Relaxed structures from a DFT study of the reaction Sc* + SiCl4(g) → [1 Si in Sc's place, with 1 Cl adsorbed]* + ScCl3(g) at a top Sc atom (originally bonded to 5 O) on bare bixbyite Sc2O3(111)

They can include metastable forms and reference structures, such as a clean host or a free molecule. Learned potentials proposed many of the starting structures, and made any amorphous part.

A slab (ClO72Sc47Si), relaxed in r2SCAN+rVV10 with the first 34 atoms held:
121
Lattice="13.8763 0 0 6.9381 12.0172 0 0 0 27.5" pbc="T T F"
O 6.898 2.085 6
O 8.621 4.931 6
O 5.295 5.001 6
O 10.243 1.831 6.31
O 3.403 2.231 6.31
O 7.169 7.955 6.31
O 14.059 1.939 6.417
O 8.526 10.889 6.417
O 19.044 11.206 6.417
O 15.714 4.765 6.463
O 10.146 8.044 6.463
O 15.769 11.226 6.463
Sc 6.938 4.006 6.726
Sc 1.949 0.896 6.787
Sc 12.126 1.24 6.786
Sc 6.74 9.881 6.786
Sc 5.207 1.409 6.898
Sc 10.053 3.804 6.898
Sc 5.555 6.804 6.898
Sc 8.414 1.132 7.011
Sc 13.979 3.92 7.026
Sc 3.711 4.165 7.011
Sc 8.689 6.721 7.011
Sc 10.282 9.968 7.026
Sc 17.368 10.146 7.026
O 13.538 6.071 7.293
Sc 15.597 6.64 7.262
Sc 11.828 7.207 7.261
O 15.726 8.689 7.293
O 12.365 9.275 7.293
Sc 14.204 10.188 7.261
O 12.027 3.328 7.557
O 18.856 8.752 7.557
O 10.745 11.954 7.557
O 6.583 0.066 7.724
O 10.503 5.683 7.739
O 3.711 6.255 7.742
O 5.372 3.077 8.008
O 8.514 3.132 7.984
O 6.918 5.833 7.999
O 12.256 0.857 8.783
O 1.577 1.007 8.794
O 6.994 10.157 8.81
O 14.217 3.927 9.041
O 10.157 9.758 9.038
O 17.264 10.334 9.036
O 8.791 0.741 9.119
O 3.159 4.013 9.213
O 8.84 7.295 9.211
O 15.422 6.787 9.289
O 12.042 7.298 9.276
O 14.181 9.953 9.285
Sc 12.36 2.899 9.573
Sc 13.565 5.871 9.609
Sc 19.037 9.268 9.55
Sc 12.187 9.359 9.598
Sc 10.204 11.858 9.557
Sc 15.888 8.825 9.651
Sc 0.012 0.023 9.774
Sc 6.93 0.008 9.776
Sc 3.472 5.992 9.779
Sc 10.413 6.018 9.779
Sc 10.572 0.194 9.94
Sc 1.772 2.748 10.009
Sc 8.622 2.668 9.959
Sc 4.954 3.187 9.982
Sc 7.266 6.135 9.956
Sc 8.421 9.125 10.017
O 6.626 2.018 10.326
O 8.791 4.749 10.257
O 5.406 5.224 10.305
O 11.983 11.283 10.345
O 11.981 4.753 10.367
O 17.676 7.983 10.365
O 3.571 1.672 10.535
O 10.631 2.265 10.505
O 6.591 8.087 10.527
O 13.791 1.867 10.791
O 8.606 11.154 10.784
O 19.225 11.02 10.876
O 13.925 6.16 11.58
O 12.302 8.893 11.565
O 15.548 9.015 11.642
O 9.824 0.125 11.732
O 17.118 5.771 11.84
O 10.322 6.338 11.839
O 14.153 11.875 11.804
O 1.944 3.248 12.024
O 8.432 2.819 12.121
O 8.742 8.705 12.062
O 5.107 3.312 12.317
Sc 9.011 4.792 12.283
Sc 5.231 5.348 12.319
O 7.279 5.96 12.264
Sc 6.68 1.755 12.404
Sc 3.484 1.876 12.548
Sc 12.131 5.252 12.548
Sc 17.149 7.862 12.505
Sc 6.816 8.061 12.515
Sc 10.32 1.897 12.592
Sc 12.415 10.861 12.554
Si 19.095 11.016 12.572
Sc 15.272 5.208 12.695
Sc 10.785 8.187 12.681
Sc 14.091 2.086 12.757
Sc 13.919 8.042 12.841
Sc 8.717 10.797 12.767
Sc 15.645 10.79 12.753
O 12.259 0.612 12.992
O 10.69 3.873 13.027
O 17.805 10.068 12.984
O 6.62 10.192 13.001
O 5.035 0.764 13.096
O 5.102 7.247 13.126
O 1.777 0.806 13.158
O 10.56 10.175 13.244
O 13.647 3.995 13.26
O 15.577 7.044 13.552
O 12.224 7.069 13.552
O 13.921 9.925 13.562
Cl 8.665 0.883 14.43

A slab (ClO72Sc47Si), relaxed in r2SCAN+rVV10 with the first 34 atoms held:
121
Lattice="13.8763 0 0 6.9381 12.0172 0 0 0 27.5" pbc="T T F"
O 6.898 2.085 6
O 8.621 4.931 6
O 5.295 5.001 6
O 10.243 1.831 6.31
O 3.403 2.231 6.31
O 7.169 7.955 6.31
O 14.059 1.939 6.417
O 8.526 10.889 6.417
O 19.044 11.206 6.417
O 15.714 4.765 6.463
O 10.146 8.044 6.463
O 15.769 11.226 6.463
Sc 6.938 4.006 6.726
Sc 1.949 0.896 6.787
Sc 12.126 1.24 6.786
Sc 6.74 9.881 6.786
Sc 5.207 1.409 6.898
Sc 10.053 3.804 6.898
Sc 5.555 6.804 6.898
Sc 8.414 1.132 7.011
Sc 13.979 3.92 7.026
Sc 3.711 4.165 7.011
Sc 8.689 6.721 7.011
Sc 10.282 9.968 7.026
Sc 17.368 10.146 7.026
O 13.538 6.071 7.293
Sc 15.597 6.64 7.262
Sc 11.828 7.207 7.261
O 15.726 8.689 7.293
O 12.365 9.275 7.293
Sc 14.204 10.188 7.261
O 12.027 3.328 7.557
O 18.856 8.752 7.557
O 10.745 11.954 7.557
O 6.594 0.075 7.737
O 10.51 5.674 7.734
O 3.704 6.259 7.731
O 5.37 3.077 7.997
O 8.521 3.129 8.004
O 6.918 5.823 7.988
O 12.225 0.856 8.794
O 1.57 1.011 8.787
O 6.98 10.169 8.804
O 14.22 3.924 9.035
O 10.168 9.763 9.038
O 17.267 10.341 9.046
O 8.803 0.742 9.154
O 3.143 4.008 9.192
O 8.843 7.272 9.197
O 15.417 6.784 9.277
O 12.046 7.296 9.28
O 14.182 9.958 9.293
Sc 12.385 2.909 9.553
Sc 13.559 5.876 9.602
Sc 15.898 8.812 9.599
Sc 19.066 9.247 9.573
Sc 10.201 11.853 9.556
Sc 12.174 9.344 9.654
Sc 0.011 0.019 9.771
Sc 6.933 0.003 9.781
Sc 3.464 5.992 9.762
Sc 10.407 6.003 9.788
Sc 10.57 0.18 9.979
Sc 1.769 2.741 10.002
Sc 8.625 2.696 9.969
Sc 4.927 3.205 9.954
Sc 7.26 6.131 9.967
Sc 8.418 9.115 10.001
O 6.645 2.06 10.302
O 8.814 4.728 10.334
O 5.37 5.225 10.251
O 17.671 7.976 10.349
O 11.997 4.744 10.359
O 11.99 11.294 10.368
O 3.571 1.671 10.524
O 10.643 2.282 10.503
O 6.615 8.08 10.551
O 13.787 1.873 10.79
O 8.596 11.186 10.77
O 19.216 11.021 10.888
O 13.933 6.175 11.573
O 12.277 8.904 11.621
O 15.544 8.996 11.59
O 9.819 0.196 11.838
O 17.108 5.779 11.823
O 10.365 6.351 11.815
O 14.167 11.918 11.833
O 1.952 3.252 12.016
O 8.794 8.769 11.957
O 7.21 5.896 12.119
Sc 6.617 1.83 12.318
O 8.451 2.769 12.318
O 5.082 3.322 12.267
Sc 5.221 5.362 12.276
Sc 9.026 4.897 12.412
Sc 3.471 1.868 12.539
Sc 10.447 1.999 12.486
Sc 12.155 5.285 12.542
Sc 17.179 7.845 12.489
Sc 6.961 7.963 12.629
Sc 15.649 10.692 12.627
Sc 12.406 10.864 12.572
Si 19.12 10.999 12.585
Sc 15.279 5.22 12.692
Sc 14.116 2.094 12.754
Sc 13.894 8.035 12.839
Sc 10.695 8.156 12.825
Sc 8.717 10.786 12.753
O 12.283 0.607 13.003
O 10.72 3.92 13.044
O 17.795 10.075 12.977
O 6.634 10.172 13.009
O 5.048 0.791 13.111
O 5.131 7.254 13.092
O 1.786 0.811 13.153
O 13.661 4 13.253
O 10.559 10.198 13.274
O 15.588 7.059 13.536
O 12.261 7.059 13.57
O 13.982 9.952 13.563
Cl 8.756 7.017 14.434

A slab (ClO72Sc47Si), relaxed in r2SCAN+rVV10 with the first 34 atoms held:
121
Lattice="13.8763 0 0 6.9381 12.0172 0 0 0 27.5" pbc="T T F"
O 6.898 2.085 6
O 8.621 4.931 6
O 5.295 5.001 6
O 10.243 1.831 6.31
O 3.403 2.231 6.31
O 7.169 7.955 6.31
O 14.059 1.939 6.417
O 8.526 10.889 6.417
O 19.044 11.206 6.417
O 15.714 4.765 6.463
O 10.146 8.044 6.463
O 15.769 11.226 6.463
Sc 6.938 4.006 6.726
Sc 1.949 0.896 6.787
Sc 12.126 1.24 6.786
Sc 6.74 9.881 6.786
Sc 5.207 1.409 6.898
Sc 10.053 3.804 6.898
Sc 5.555 6.804 6.898
Sc 8.414 1.132 7.011
Sc 13.979 3.92 7.026
Sc 3.711 4.165 7.011
Sc 8.689 6.721 7.011
Sc 10.282 9.968 7.026
Sc 17.368 10.146 7.026
O 13.538 6.071 7.293
Sc 15.597 6.64 7.262
Sc 11.828 7.207 7.261
O 15.726 8.689 7.293
O 12.365 9.275 7.293
Sc 14.204 10.188 7.261
O 12.027 3.328 7.557
O 18.856 8.752 7.557
O 10.745 11.954 7.557
O 6.59 0.072 7.744
O 3.71 6.258 7.749
O 10.5 5.678 7.757
O 5.367 3.08 7.989
O 8.52 3.124 7.984
O 6.922 5.834 7.99
O 12.244 0.846 8.78
O 1.562 1.001 8.782
O 6.994 10.168 8.8
O 14.216 3.933 9.036
O 10.169 9.758 9.04
O 17.258 10.335 9.037
O 8.799 0.732 9.145
O 3.147 4.019 9.206
O 8.848 7.287 9.226
O 15.42 6.777 9.287
O 12.035 7.299 9.288
O 14.19 9.961 9.292
Sc 12.391 2.909 9.545
Sc 19.041 9.269 9.543
Sc 13.556 5.881 9.614
Sc 15.893 8.799 9.605
Sc 12.194 9.36 9.609
Sc 10.202 11.853 9.55
Sc 0.012 0.02 9.768
Sc 6.929 0.029 9.805
Sc 3.498 5.983 9.801
Sc 10.389 5.994 9.82
Sc 10.575 0.177 9.949
Sc 1.766 2.742 9.992
Sc 8.622 2.668 9.96
Sc 4.927 3.204 9.974
Sc 7.262 6.138 9.974
Sc 8.424 9.127 10.008
O 6.633 2.063 10.316
O 8.773 4.715 10.322
O 5.412 5.231 10.32
O 11.983 4.747 10.379
O 17.676 7.98 10.36
O 11.994 11.293 10.367
O 3.538 1.651 10.499
O 10.673 2.262 10.461
O 6.591 8.126 10.499
O 13.784 1.867 10.784
O 8.603 11.158 10.777
O 19.214 11.026 10.876
O 13.917 6.174 11.587
O 12.318 8.91 11.579
O 15.54 8.978 11.6
O 9.86 0.154 11.807
O 17.134 5.76 11.864
O 10.293 6.322 11.884
O 14.179 11.951 11.859
O 1.924 3.241 12.008
O 8.54 2.671 12.123
O 4.977 3.284 12.133
O 7.293 6.07 12.13
O 8.748 8.731 12.055
Sc 6.602 1.926 12.393
Sc 10.482 1.972 12.441
Sc 8.923 4.739 12.4
Sc 5.321 5.315 12.397
Sc 3.46 1.863 12.51
Sc 17.165 7.801 12.496
Sc 6.816 8.074 12.486
Sc 12.109 5.274 12.554
Sc 15.653 10.694 12.618
Sc 12.437 10.907 12.562
Si 19.092 11.025 12.571
Sc 14.109 2.098 12.749
Sc 15.271 5.206 12.689
Sc 10.779 8.201 12.676
Sc 13.91 8.033 12.847
Sc 8.717 10.799 12.762
O 12.271 0.627 12.992
O 17.799 10.072 12.983
O 6.616 10.212 13
O 5.048 0.809 13.104
O 10.683 3.896 13.054
O 5.115 7.238 13.12
O 1.766 0.803 13.157
O 10.576 10.2 13.235
O 13.635 3.999 13.254
O 15.569 7.041 13.55
O 12.223 7.092 13.561
O 13.983 9.95 13.558
Cl 6.951 4.01 14.253
